Relaxed structures: In0.9375Ga0.0625As0.9375Sb0.0625/In0.75Al0.25As0.5Sb0.5 on InAs(001)

Each layer is strained to the substrate's lattice, and an alloy is one quasirandom cell.

A superlattice of the two layers (Al6As35GaIn41Sb13), relaxed in r2SCAN:
96
Lattice="8.6069 0 0 0 8.6069 0 0 0 37.2154" pbc="T T T"
In 4.321 4.362 0.723
In 8.582 4.271 0.767
In 4.294 8.556 0.785
In 0.012 0.018 0.934
As 2.165 4.298 2.254
As 6.436 4.319 2.296
As 2.206 8.605 2.386
As 6.405 8.592 2.372
In 2.212 2.195 3.842
In 6.394 2.181 3.835
In 2.173 6.406 3.851
In 6.434 6.427 3.879
As 8.605 2.157 5.262
As 0.008 6.451 5.345
As 4.297 6.347 5.44
As 4.304 2.254 5.45
In 0.003 0.037 6.809
In 0 4.269 6.814
Ga 4.303 4.304 6.863
In 4.299 8.601 6.869
As 2.233 4.279 8.257
As 6.374 4.28 8.254
As 2.127 0.026 8.357
As 6.478 0.025 8.352
In 2.084 6.426 9.786
In 6.522 6.425 9.782
In 2.168 2.184 9.878
In 6.438 2.184 9.875
As 4.303 2.171 11.429
As 8.606 2.197 11.389
As 8.605 6.414 11.383
Sb 4.305 6.45 11.432
In 8.6 0.003 12.862
In 4.31 0.099 13.026
In 0.003 4.305 12.986
In 4.297 4.219 13.065
As 2.106 0.018 14.45
As 6.502 0.028 14.471
As 6.468 4.287 14.549
As 2.135 4.295 14.566
In 2.119 2.106 16.04
In 2.16 6.51 16.022
In 6.444 6.49 16.006
In 6.483 2.126 16.06
As 4.293 2.024 17.544
As 8.597 6.486 17.529
As 0.007 2.145 17.595
As 4.311 6.587 17.567
In 4.27 4.295 18.914
Al 4.304 0.016 19.005
In 0.045 4.339 19.045
In 8.585 8.597 19.109
As 2.289 8.591 20.436
As 6.295 0.065 20.521
As 2.209 4.33 20.512
Sb 6.404 4.239 20.682
In 2.225 2.138 21.963
In 2.279 6.479 22.031
Al 6.362 1.984 22.072
In 6.304 6.603 22.176
Sb 8.547 2.074 23.549
Sb 0.033 6.494 23.66
Sb 4.342 2.118 23.785
As 4.242 6.5 23.814
Al 4.3 4.43 25.167
In 8.566 4.251 25.279
Al 4.207 8.494 25.282
In 0.128 0.019 25.407
Sb 2.265 4.321 26.844
As 2.314 8.559 26.846
Sb 6.348 8.565 26.84
Sb 6.3 4.349 26.886
In 2.327 2.031 28.433
In 6.282 2.128 28.547
In 2.218 6.549 28.555
In 6.42 6.486 28.668
Sb 0.036 2.136 30.012
As 0.041 6.509 30.066
As 4.262 2.014 30.211
As 4.288 6.579 30.221
In 4.236 4.292 31.575
In 0.107 4.404 31.616
In 8.595 8.548 31.721
Al 4.301 8.606 31.664
As 6.326 0.036 33.146
As 2.271 8.574 33.085
Sb 6.46 4.242 33.242
As 2.186 4.343 33.193
Al 6.438 1.997 34.647
In 2.158 2.122 34.608
In 2.267 6.494 34.718
In 6.34 6.564 34.797
Sb 4.377 2.126 36.275
Sb 8.526 2.073 36.265
Sb 0.022 6.513 36.365
As 4.28 6.484 36.402
